Relaxed structures from a DFT study of P substituting for Ti at the coincidence interface of C54 TiSi2(001) with Ti-terminated TiN(111)

They can include metastable forms and reference structures, such as a clean host or a free molecule. Learned potentials proposed many of the starting structures, and made any amorphous part.

A slab (N57PSi84Ti117, net moment 9.8 μB), relaxed in r2SCAN with the first 59 atoms held:
259
Lattice="11.873 4.1324 0 2.3153 12.3972 0 0 0 33.44" pbc="T T F"
N 5.993 2.881 12.629
N 10.833 10.036 12.637
N 9.554 12.662 12.638
N 11.152 15.067 12.637
N 1.489 0.721 12.671
N 3.136 3.07 12.661
N 10.489 5.062 12.72
N 7.623 5.269 12.656
N 4.684 5.479 12.679
N 1.853 5.725 12.714
N 12.097 7.457 12.729
N 9.222 7.666 12.7
N 6.315 7.886 12.724
N 3.45 8.088 12.681
N 7.937 10.29 12.687
N 5.061 10.464 12.736
N 2.166 10.709 12.698
N 12.441 12.46 12.67
N 6.671 12.865 12.661
Ti 6.109 4.567 13.722
Ti 10.93 11.698 13.731
Ti 4.564 2.109 13.843
Ti 7.717 6.919 13.849
Ti 9.324 9.356 13.83
Ti 5.141 12.143 13.834
Ti 1.655 2.391 13.873
Ti 8.968 4.285 13.901
Ti 3.227 4.673 13.916
Ti 4.81 7.104 13.888
Ti 1.941 7.447 13.91
Ti 12.232 9.164 13.885
Ti 3.497 9.743 13.884
Ti 8.077 11.992 13.892
Ti 2.341 12.381 13.874
Ti 12.467 14.15 13.855
Ti 9.672 14.332 13.866
Ti 10.572 6.721 13.986
Ti 6.492 9.552 13.988
Si 6.182 6.657 16.047
Si 10.833 9.557 16.049
Si 13.532 13.508 16.039
Si 8.488 13.602 16.032
Si 1.203 1.204 16.094
Si 3.486 2.709 16.054
Si 8.522 5.519 16.061
Si 8.543 10.79 16.062
Si 3.856 11.013 16.078
Si 10.798 15.091 16.07
Ti 6.071 3.892 16.218
Si 3.765 5.577 16.19
Si 1.316 6.602 16.196
Ti 10.915 12.4 16.217
Ti 1.279 3.96 16.28
Ti 10.782 3.991 16.3
Ti 3.899 8.213 16.301
Ti 8.494 8.15 16.286
Ti 6.212 12.269 16.264
Si 6.184 9.599 16.443
Si 10.831 6.714 16.457
Ti 4.488 2.155 6.504
Ti 1.608 2.373 6.51
Ti 8.991 4.333 6.506
Ti 6.106 4.551 6.503
Ti 3.222 4.767 6.507
Ti 10.603 6.722 6.513
Ti 7.722 6.941 6.51
Ti 4.84 7.161 6.512
Ti 1.958 7.377 6.51
Ti 12.215 9.114 6.511
Ti 9.335 9.328 6.511
Ti 6.455 9.548 6.514
Ti 3.575 9.77 6.515
Ti 10.95 11.723 6.502
Ti 8.069 11.939 6.505
Ti 5.189 12.158 6.512
Ti 2.312 12.38 6.511
Ti 12.569 14.119 6.505
Ti 9.687 14.336 6.499
N 2.988 1.429 7.669
N 7.487 3.607 7.662
N 4.602 3.824 7.663
N 1.723 4.041 7.671
N 11.983 5.781 7.675
N 9.105 5.998 7.674
N 6.219 6.217 7.67
N 3.337 6.436 7.67
N 10.717 8.386 7.674
N 7.835 8.604 7.674
N 4.955 8.823 7.676
N 2.077 9.044 7.672
N 12.332 10.782 7.669
N 9.449 10.995 7.666
N 6.569 11.213 7.671
N 3.691 11.435 7.677
N 11.066 13.393 7.661
N 8.183 13.608 7.662
N 12.685 15.787 7.67
Ti 1.488 0.704 8.904
Ti 5.985 2.88 8.884
Ti 3.102 3.097 8.897
Ti 10.485 5.057 8.91
Ti 7.602 5.276 8.893
Ti 4.717 5.49 8.892
Ti 1.841 5.707 8.904
Ti 12.099 7.447 8.909
Ti 9.216 7.665 8.908
Ti 6.334 7.882 8.91
Ti 3.455 8.1 8.91
Ti 10.832 10.054 8.895
Ti 7.947 10.27 8.903
Ti 5.069 10.488 8.909
Ti 2.19 10.711 8.903
Ti 12.447 12.45 8.89
Ti 9.564 12.664 8.885
Ti 6.682 12.879 8.895
Ti 11.184 15.062 8.893
N 4.486 2.15 10.164
N 1.604 2.374 10.188
N 8.989 4.336 10.173
N 6.1 4.553 10.16
N 3.214 4.766 10.177
N 10.604 6.72 10.19
N 7.723 6.94 10.186
N 4.831 7.161 10.185
N 1.955 7.378 10.178
N 12.216 9.111 10.184
N 9.33 9.321 10.183
N 6.448 9.542 10.194
N 3.571 9.766 10.191
N 10.947 11.72 10.165
N 8.058 11.936 10.171
N 5.184 12.152 10.183
N 12.565 14.125 10.172
N 9.678 14.332 10.156
N 14.18 16.515 10.19
Ti 7.493 3.609 11.425
Ti 4.593 3.827 11.432
Ti 6.208 6.224 11.443
Ti 12.336 10.777 11.443
Ti 9.438 10.984 11.431
Ti 11.062 13.397 11.428
Ti 8.186 13.605 11.437
Ti 2.983 1.427 11.451
Ti 1.724 4.044 11.482
Ti 11.985 5.787 11.489
Ti 9.107 5.997 11.474
Ti 3.337 6.426 11.472
Ti 10.722 8.378 11.472
Ti 7.82 8.6 11.484
Ti 4.953 8.828 11.498
Ti 2.057 9.044 11.457
Ti 6.563 11.204 11.478
Ti 3.68 11.436 11.461
Ti 12.684 15.79 11.474
Ti 4.93 1.94 18.228
Ti 12.068 14.343 18.24
Si 7.367 3.34 18.295
Si 2.594 3.359 18.337
Si 4.873 4.689 18.303
Ti 7.314 6.072 18.317
Si 2.539 8.794 18.337
Ti 9.691 10.208 18.32
Si 2.579 11.587 18.322
Si 12.119 11.6 18.318
Si 9.618 12.947 18.291
Si 4.856 12.962 18.297
Si 9.637 4.722 18.392
Ti 2.558 6.073 18.386
Ti 12.093 6.056 18.427
Si 4.996 7.451 18.395
Si 9.69 7.468 18.436
Si 7.313 8.809 18.422
Si 12.009 8.821 18.402
Ti 4.897 10.228 18.396
Si 7.354 11.553 18.359
Si 4.989 3.321 20.421
Si 7.249 12.96 20.432
Si 11.99 12.964 20.442
Ti 9.66 14.338 20.45
Si 0.164 0.516 20.507
Ti 2.564 1.946 20.469
Si 2.523 4.681 20.495
Si 7.272 4.663 20.471
Ti 4.937 6.052 20.489
Si 7.35 7.444 20.508
Si 2.592 7.467 20.494
Si 12.092 7.478 20.519
Si 4.908 8.806 20.484
Si 9.65 8.836 20.523
Ti 2.539 10.205 20.478
Ti 7.32 10.208 20.519
Ti 12.059 10.234 20.516
Si 4.956 11.629 20.478
Si 9.719 11.626 20.468
Si 12.07 15.719 20.458
Ti 9.686 6.065 20.551
Si 1.361 2.629 22.642
Si 6.113 2.633 22.566
Ti 3.778 4.014 22.589
Ti 8.525 4.014 22.597
Si 10.935 5.343 22.64
Si 6.178 5.406 22.606
Si 3.71 6.742 22.602
Ti 6.111 8.127 22.604
Ti 10.875 8.149 22.629
Si 3.765 9.516 22.582
Si 6.063 10.875 22.573
Si 10.814 10.939 22.63
Ti 3.735 12.267 22.607
Ti 8.455 12.278 22.601
Ti 13.22 12.275 22.588
Si 6.124 13.675 22.555
Si 10.89 13.665 22.634
Si 13.17 15.01 22.64
Si 1.397 5.381 22.657
Si 8.48 6.781 22.691
Si 8.53 9.516 22.681
Si 1.484 1.22 24.719
Si 3.754 2.623 24.714
Si 3.81 5.365 24.747
Si 8.405 5.372 24.736
Si 10.956 6.705 24.673
Si 1.453 6.788 24.719
Ti 3.756 8.144 24.74
Si 6.116 9.537 24.702
Si 10.807 9.592 24.695
Si 3.673 10.86 24.724
Ti 6.097 12.273 24.664
Si 13.444 13.622 24.698
Si 8.511 13.698 24.734
Si 10.611 15.033 24.699
Ti 6.126 4.01 24.758
Si 6.076 6.783 24.764
Si 8.394 10.928 24.76
Ti 1.318 4.025 24.868
Ti 10.912 4 24.861
Ti 8.576 8.123 24.934
Ti 10.834 12.264 24.877
P 12.037 14.336 26.271
Si 9.734 5.898 26.639
Si 12.053 10.483 26.678
Ti 0.366 1.893 26.819
Si 2.743 3.3 26.822
Si 11.027 8.181 26.818
Ti 4.898 10.209 26.843
Ti 4.936 1.937 26.871
Ti 2.671 6.098 26.872
Ti 7.214 6.071 26.908
Si 4.986 7.503 26.944
Si 7.054 8.915 26.869
Ti 9.514 10.212 26.895
Si 7.121 11.598 26.927
Si 2.915 11.72 26.909
Si 9.229 12.797 26.93
Si 5.007 12.95 26.886
Si 4.836 4.638 26.966
Si 2.919 8.582 27.214
Si 6.898 3.569 27.275
Si 8.814 7.878 27.896

A slab (N57PSi84Ti117, net moment 9.9 μB), relaxed in r2SCAN with the first 59 atoms held:
259
Lattice="11.873 4.1324 0 2.3153 12.3972 0 0 0 33.44" pbc="T T F"
N 5.993 2.881 12.629
N 10.833 10.036 12.637
N 9.554 12.662 12.638
N 11.152 15.067 12.637
N 1.489 0.721 12.671
N 3.136 3.07 12.661
N 10.489 5.062 12.72
N 7.623 5.269 12.656
N 4.684 5.479 12.679
N 1.853 5.725 12.714
N 12.097 7.457 12.729
N 9.222 7.666 12.7
N 6.315 7.886 12.724
N 3.45 8.088 12.681
N 7.937 10.29 12.687
N 5.061 10.464 12.736
N 2.166 10.709 12.698
N 12.441 12.46 12.67
N 6.671 12.865 12.661
Ti 6.109 4.567 13.722
Ti 10.93 11.698 13.731
Ti 4.564 2.109 13.843
Ti 7.717 6.919 13.849
Ti 9.324 9.356 13.83
Ti 5.141 12.143 13.834
Ti 1.655 2.391 13.873
Ti 8.968 4.285 13.901
Ti 3.227 4.673 13.916
Ti 4.81 7.104 13.888
Ti 1.941 7.447 13.91
Ti 12.232 9.164 13.885
Ti 3.497 9.743 13.884
Ti 8.077 11.992 13.892
Ti 2.341 12.381 13.874
Ti 12.467 14.15 13.855
Ti 9.672 14.332 13.866
Ti 10.572 6.721 13.986
Ti 6.492 9.552 13.988
Si 6.182 6.657 16.047
Si 10.833 9.557 16.049
Si 13.532 13.508 16.039
Si 8.488 13.602 16.032
Si 1.203 1.204 16.094
Si 3.486 2.709 16.054
Si 8.522 5.519 16.061
Si 8.543 10.79 16.062
Si 3.856 11.013 16.078
Si 10.798 15.091 16.07
Ti 6.071 3.892 16.218
Si 3.765 5.577 16.19
Si 1.316 6.602 16.196
Ti 10.915 12.4 16.217
Ti 1.279 3.96 16.28
Ti 10.782 3.991 16.3
Ti 3.899 8.213 16.301
Ti 8.494 8.15 16.286
Ti 6.212 12.269 16.264
Si 6.184 9.599 16.443
Si 10.831 6.714 16.457
Ti 4.488 2.155 6.504
Ti 1.608 2.373 6.511
Ti 8.99 4.333 6.507
Ti 6.106 4.551 6.503
Ti 3.222 4.767 6.507
Ti 10.603 6.722 6.513
Ti 7.722 6.941 6.51
Ti 4.84 7.161 6.512
Ti 1.958 7.377 6.51
Ti 12.215 9.114 6.511
Ti 9.335 9.328 6.511
Ti 6.455 9.548 6.514
Ti 3.575 9.77 6.515
Ti 10.95 11.723 6.502
Ti 8.069 11.939 6.505
Ti 5.189 12.158 6.512
Ti 2.312 12.38 6.511
Ti 12.569 14.119 6.505
Ti 9.687 14.336 6.499
N 2.988 1.429 7.669
N 7.487 3.607 7.662
N 4.602 3.824 7.663
N 1.723 4.041 7.671
N 11.983 5.781 7.675
N 9.105 5.998 7.674
N 6.219 6.217 7.67
N 3.337 6.436 7.67
N 10.717 8.386 7.674
N 7.835 8.604 7.674
N 4.955 8.823 7.676
N 2.077 9.044 7.673
N 12.332 10.782 7.669
N 9.449 10.995 7.667
N 6.569 11.213 7.671
N 3.691 11.435 7.677
N 11.066 13.393 7.661
N 8.183 13.608 7.662
N 12.685 15.787 7.67
Ti 1.488 0.704 8.904
Ti 5.984 2.88 8.884
Ti 3.102 3.097 8.897
Ti 10.485 5.057 8.91
Ti 7.602 5.276 8.893
Ti 4.717 5.49 8.893
Ti 1.841 5.707 8.904
Ti 12.099 7.447 8.909
Ti 9.216 7.665 8.908
Ti 6.334 7.882 8.91
Ti 3.455 8.1 8.91
Ti 10.832 10.054 8.895
Ti 7.947 10.27 8.903
Ti 5.069 10.488 8.909
Ti 2.19 10.711 8.903
Ti 12.447 12.45 8.89
Ti 9.564 12.664 8.885
Ti 6.682 12.879 8.895
Ti 11.183 15.062 8.893
N 4.486 2.15 10.164
N 1.604 2.374 10.188
N 8.989 4.336 10.174
N 6.1 4.553 10.16
N 3.214 4.766 10.177
N 10.603 6.72 10.19
N 7.723 6.94 10.186
N 4.831 7.161 10.185
N 1.955 7.378 10.179
N 12.216 9.111 10.184
N 9.33 9.321 10.183
N 6.448 9.542 10.194
N 3.571 9.765 10.191
N 10.947 11.72 10.165
N 8.058 11.936 10.171
N 5.184 12.152 10.183
N 12.565 14.125 10.173
N 9.678 14.332 10.156
N 14.18 16.515 10.19
Ti 7.493 3.609 11.425
Ti 4.593 3.826 11.432
Ti 6.208 6.224 11.443
Ti 12.336 10.777 11.444
Ti 9.438 10.984 11.431
Ti 11.063 13.396 11.429
Ti 8.186 13.605 11.437
Ti 2.983 1.428 11.451
Ti 1.724 4.044 11.482
Ti 11.985 5.787 11.489
Ti 9.107 5.997 11.475
Ti 3.337 6.426 11.472
Ti 10.722 8.378 11.472
Ti 7.82 8.6 11.484
Ti 4.952 8.828 11.498
Ti 2.056 9.044 11.457
Ti 6.563 11.204 11.478
Ti 3.681 11.436 11.461
Ti 12.684 15.79 11.474
Ti 4.931 1.939 18.239
Ti 12.068 14.342 18.23
Si 7.369 3.344 18.294
Si 2.591 3.355 18.334
Si 4.874 4.691 18.318
Ti 7.314 6.076 18.325
Si 2.537 8.79 18.339
Ti 9.691 10.212 18.312
Si 2.577 11.587 18.318
Si 12.121 11.602 18.303
Si 4.855 12.961 18.301
Si 9.62 12.95 18.292
Si 9.643 4.728 18.381
Ti 2.559 6.075 18.386
Ti 12.095 6.055 18.412
Si 4.997 7.453 18.414
Si 9.688 7.476 18.429
Si 7.311 8.818 18.429
Si 12.01 8.822 18.384
Ti 4.9 10.227 18.411
Si 7.359 11.559 18.371
Si 5.005 3.321 20.437
Si 7.238 12.958 20.45
Si 12.007 12.964 20.426
Ti 9.65 14.343 20.45
Si 12.059 15.717 20.441
Si 0.167 0.521 20.487
Ti 2.584 1.941 20.471
Si 2.533 4.682 20.493
Si 7.278 4.66 20.476
Ti 4.938 6.05 20.522
Ti 9.676 6.076 20.527
Si 2.602 7.467 20.496
Si 7.344 7.45 20.523
Si 12.087 7.479 20.486
Si 4.904 8.807 20.517
Si 9.645 8.843 20.509
Ti 2.559 10.2 20.475
Ti 7.31 10.219 20.543
Ti 12.061 10.232 20.484
Si 4.958 11.633 20.499
Si 9.724 11.624 20.465
Si 1.36 2.633 22.58
Si 6.106 2.619 22.634
Ti 3.777 4.009 22.587
Ti 8.541 4.007 22.606
Si 6.182 5.345 22.634
Si 1.413 5.411 22.599
Si 10.933 5.408 22.578
Ti 6.121 8.136 22.629
Ti 10.885 8.157 22.604
Si 3.764 9.521 22.643
Si 6.061 10.94 22.636
Si 10.819 10.879 22.602
Ti 3.706 12.279 22.607
Ti 8.471 12.272 22.592
Ti 13.219 12.27 22.59
Si 6.144 13.671 22.635
Si 10.883 13.651 22.568
Si 13.191 15.006 22.559
Si 3.727 6.771 22.66
Si 8.465 6.769 22.684
Si 8.514 9.504 22.689
Si 1.452 1.292 24.724
Si 3.554 2.659 24.695
Ti 1.369 4.007 24.737
Ti 10.9 4.011 24.667
Si 3.673 5.362 24.719
Si 6.191 6.692 24.697
Si 10.883 6.747 24.703
Si 1.315 6.785 24.747
Si 6.041 9.58 24.671
Si 3.64 10.932 24.72
Si 8.591 10.914 24.733
Si 8.701 13.647 24.697
Si 13.243 13.659 24.716
Si 10.802 14.982 24.738
Si 8.602 5.357 24.764
Si 10.92 9.502 24.762
Ti 10.871 12.273 24.757
Ti 6.163 4.019 24.878
Ti 3.807 8.126 24.871
Ti 8.422 8.163 24.933
Ti 6.084 12.284 24.859
P 4.961 1.948 26.27
Si 7.263 10.385 26.638
Si 4.944 5.8 26.679
Ti 12.101 6.076 26.844
Si 5.97 8.105 26.82
Si 2.381 8.849 26.823
Ti 4.759 10.26 26.82
Si 7.771 3.489 26.933
Si 9.878 4.687 26.932
Ti 2.454 6.053 26.872
Ti 7.482 6.074 26.897
Si 9.944 7.37 26.869
Si 12.013 8.782 26.942
Ti 9.782 10.214 26.905
Si 2.434 11.6 26.887
Si 4.525 12.829 26.909
Ti 12.063 14.347 26.874
Si 12.161 11.643 26.964
Si 2.206 3.57 27.212
Si 10.101 12.715 27.275
Si 8.185 8.406 27.897

A slab (N57Si84Ti118, net moment 9.8 μB), relaxed in r2SCAN with the first 59 atoms held:
259
Lattice="11.873 4.1324 0 2.3153 12.3972 0 0 0 33.44" pbc="T T F"
N 5.993 2.881 12.629
N 10.833 10.036 12.637
N 9.554 12.662 12.638
N 11.152 15.067 12.637
N 1.489 0.721 12.671
N 3.136 3.07 12.661
N 10.489 5.062 12.72
N 7.623 5.269 12.656
N 4.684 5.479 12.679
N 1.853 5.725 12.714
N 12.097 7.457 12.729
N 9.222 7.666 12.7
N 6.315 7.886 12.724
N 3.45 8.088 12.681
N 7.937 10.29 12.687
N 5.061 10.464 12.736
N 2.166 10.709 12.698
N 12.441 12.46 12.67
N 6.671 12.865 12.661
Ti 6.109 4.567 13.722
Ti 10.93 11.698 13.731
Ti 4.564 2.109 13.843
Ti 7.717 6.919 13.849
Ti 9.324 9.356 13.83
Ti 5.141 12.143 13.834
Ti 1.655 2.391 13.873
Ti 8.968 4.285 13.901
Ti 3.227 4.673 13.916
Ti 4.81 7.104 13.888
Ti 1.941 7.447 13.91
Ti 12.232 9.164 13.885
Ti 3.497 9.743 13.884
Ti 8.077 11.992 13.892
Ti 2.341 12.381 13.874
Ti 12.467 14.15 13.855
Ti 9.672 14.332 13.866
Ti 10.572 6.721 13.986
Ti 6.492 9.552 13.988
Si 6.182 6.657 16.047
Si 10.833 9.557 16.049
Si 13.532 13.508 16.039
Si 8.488 13.602 16.032
Si 1.203 1.204 16.094
Si 3.486 2.709 16.054
Si 8.522 5.519 16.061
Si 8.543 10.79 16.062
Si 3.856 11.013 16.078
Si 10.798 15.091 16.07
Ti 6.071 3.892 16.218
Si 3.765 5.577 16.19
Si 1.316 6.602 16.196
Ti 10.915 12.4 16.217
Ti 1.279 3.96 16.28
Ti 10.782 3.991 16.3
Ti 3.899 8.213 16.301
Ti 8.494 8.15 16.286
Ti 6.212 12.269 16.264
Si 6.184 9.599 16.443
Si 10.831 6.714 16.457
Ti 4.488 2.155 6.504
Ti 1.608 2.373 6.511
Ti 8.991 4.333 6.507
Ti 6.106 4.551 6.503
Ti 3.222 4.767 6.507
Ti 10.603 6.722 6.513
Ti 7.723 6.941 6.51
Ti 4.84 7.161 6.512
Ti 1.958 7.377 6.51
Ti 12.215 9.114 6.511
Ti 9.335 9.328 6.511
Ti 6.455 9.549 6.514
Ti 3.575 9.77 6.515
Ti 10.951 11.723 6.503
Ti 8.069 11.939 6.505
Ti 5.189 12.158 6.512
Ti 2.312 12.38 6.511
Ti 12.569 14.12 6.505
Ti 9.687 14.336 6.499
N 2.988 1.429 7.669
N 7.487 3.607 7.662
N 4.602 3.824 7.663
N 1.723 4.041 7.671
N 11.983 5.781 7.675
N 9.105 5.998 7.674
N 6.219 6.217 7.67
N 3.337 6.436 7.67
N 10.717 8.386 7.674
N 7.835 8.604 7.674
N 4.955 8.823 7.676
N 2.077 9.044 7.673
N 12.332 10.782 7.669
N 9.449 10.995 7.667
N 6.569 11.213 7.671
N 3.691 11.435 7.677
N 11.066 13.393 7.662
N 8.183 13.608 7.662
N 12.685 15.787 7.67
Ti 1.488 0.704 8.904
Ti 5.984 2.88 8.884
Ti 3.102 3.097 8.897
Ti 10.485 5.057 8.91
Ti 7.602 5.276 8.893
Ti 4.717 5.49 8.893
Ti 1.841 5.707 8.904
Ti 12.099 7.447 8.909
Ti 9.216 7.665 8.908
Ti 6.334 7.882 8.91
Ti 3.455 8.1 8.91
Ti 10.832 10.054 8.895
Ti 7.947 10.27 8.903
Ti 5.069 10.488 8.909
Ti 2.19 10.711 8.903
Ti 12.447 12.45 8.89
Ti 9.564 12.664 8.885
Ti 6.682 12.879 8.895
Ti 11.183 15.062 8.893
N 4.486 2.15 10.164
N 1.604 2.374 10.187
N 8.989 4.336 10.173
N 6.1 4.553 10.16
N 3.214 4.766 10.177
N 10.604 6.72 10.19
N 7.723 6.94 10.186
N 4.831 7.161 10.185
N 1.955 7.378 10.178
N 12.216 9.111 10.184
N 9.33 9.321 10.183
N 6.448 9.542 10.195
N 3.571 9.766 10.191
N 10.947 11.72 10.165
N 8.058 11.936 10.171
N 5.184 12.152 10.183
N 12.565 14.125 10.173
N 9.678 14.332 10.156
N 14.18 16.515 10.19
Ti 7.493 3.609 11.426
Ti 4.593 3.826 11.432
Ti 6.208 6.224 11.443
Ti 12.336 10.777 11.444
Ti 9.438 10.984 11.431
Ti 11.062 13.396 11.429
Ti 8.186 13.605 11.437
Ti 2.983 1.428 11.451
Ti 1.724 4.044 11.482
Ti 11.985 5.787 11.489
Ti 9.107 5.997 11.475
Ti 3.337 6.426 11.472
Ti 10.722 8.378 11.472
Ti 7.82 8.6 11.484
Ti 4.952 8.828 11.498
Ti 2.057 9.044 11.457
Ti 6.563 11.204 11.478
Ti 3.681 11.436 11.461
Ti 12.684 15.79 11.473
Ti 4.929 1.938 18.24
Ti 12.067 14.341 18.231
Si 7.368 3.341 18.295
Si 2.59 3.353 18.334
Si 4.874 4.689 18.314
Ti 7.314 6.077 18.322
Si 2.535 8.79 18.338
Ti 9.693 10.212 18.319
Si 2.575 11.584 18.318
Si 12.12 11.604 18.308
Si 9.618 12.948 18.295
Si 4.854 12.96 18.3
Si 9.641 4.727 18.38
Ti 2.559 6.074 18.388
Ti 12.093 6.055 18.413
Si 4.995 7.455 18.41
Si 9.691 7.477 18.43
Si 7.312 8.816 18.427
Si 12.012 8.819 18.391
Ti 4.899 10.225 18.409
Si 7.356 11.56 18.372
Si 4.999 3.319 20.444
Si 12 12.967 20.434
Si 12.057 15.714 20.438
Si 0.168 0.518 20.483
Ti 2.582 1.939 20.472
Si 2.537 4.677 20.489
Si 7.271 4.664 20.467
Ti 4.932 6.055 20.509
Ti 9.673 6.075 20.526
Si 2.595 7.468 20.497
Si 7.344 7.453 20.521
Si 12.086 7.476 20.494
Si 4.902 8.804 20.514
Si 9.643 8.839 20.519
Ti 2.559 10.198 20.476
Ti 7.312 10.211 20.535
Ti 12.053 10.234 20.488
Si 4.961 11.63 20.491
Si 9.72 11.623 20.477
Si 7.24 12.958 20.459
Ti 9.65 14.342 20.457
Si 1.371 2.621 22.582
Si 6.107 2.628 22.618
Ti 3.767 4.007 22.596
Ti 8.531 4.015 22.588
Si 1.413 5.407 22.58
Si 6.174 5.363 22.611
Si 10.931 5.399 22.572
Ti 6.12 8.136 22.63
Ti 10.886 8.156 22.618
Si 3.762 9.517 22.649
Si 6.065 10.923 22.615
Si 10.81 10.878 22.623
Ti 3.711 12.267 22.595
Ti 8.463 12.28 22.612
Ti 13.22 12.271 22.596
Si 10.866 13.646 22.59
Si 6.13 13.672 22.634
Si 13.182 15.002 22.553
Si 3.731 6.774 22.654
Si 8.465 6.773 22.689
Si 8.516 9.508 22.691
Si 1.429 1.261 24.704
Ti 1.367 4.001 24.699
Ti 10.9 4.002 24.661
Si 3.668 5.361 24.703
Si 6.203 6.705 24.703
Si 10.878 6.72 24.701
Si 1.355 6.758 24.721
Si 6.033 9.58 24.681
Si 3.635 10.928 24.728
Si 8.59 10.927 24.733
Si 13.252 13.659 24.71
Si 10.806 15.018 24.705
Si 3.726 2.667 24.774
Ti 6.133 4.035 24.827
Si 8.608 5.354 24.764
Si 10.92 9.483 24.791
Ti 6.101 12.262 24.807
Ti 10.855 12.281 24.798
Si 8.469 13.664 24.78
Ti 3.807 8.125 24.877
Ti 8.428 8.166 24.949
Si 7.278 10.419 26.647
Si 4.951 5.795 26.665
Si 7.476 3.211 26.836
Ti 12.096 5.997 26.834
Si 5.992 8.135 26.803
Si 2.386 8.883 26.84
Ti 4.76 10.331 26.835
Si 12.22 11.567 26.842
Si 4.873 13.15 26.804
Ti 11.98 14.258 26.816
Ti 4.957 2.106 26.864
Si 2.548 3.338 26.901
Si 9.79 4.533 26.902
Ti 2.453 5.977 26.88
Ti 7.509 6.047 26.904
Si 9.973 7.359 26.871
Si 12.099 8.696 26.907
Ti 9.807 10.243 26.922
Si 2.399 11.582 26.877
Si 9.388 12.955 26.915
Si 8.208 8.419 27.874
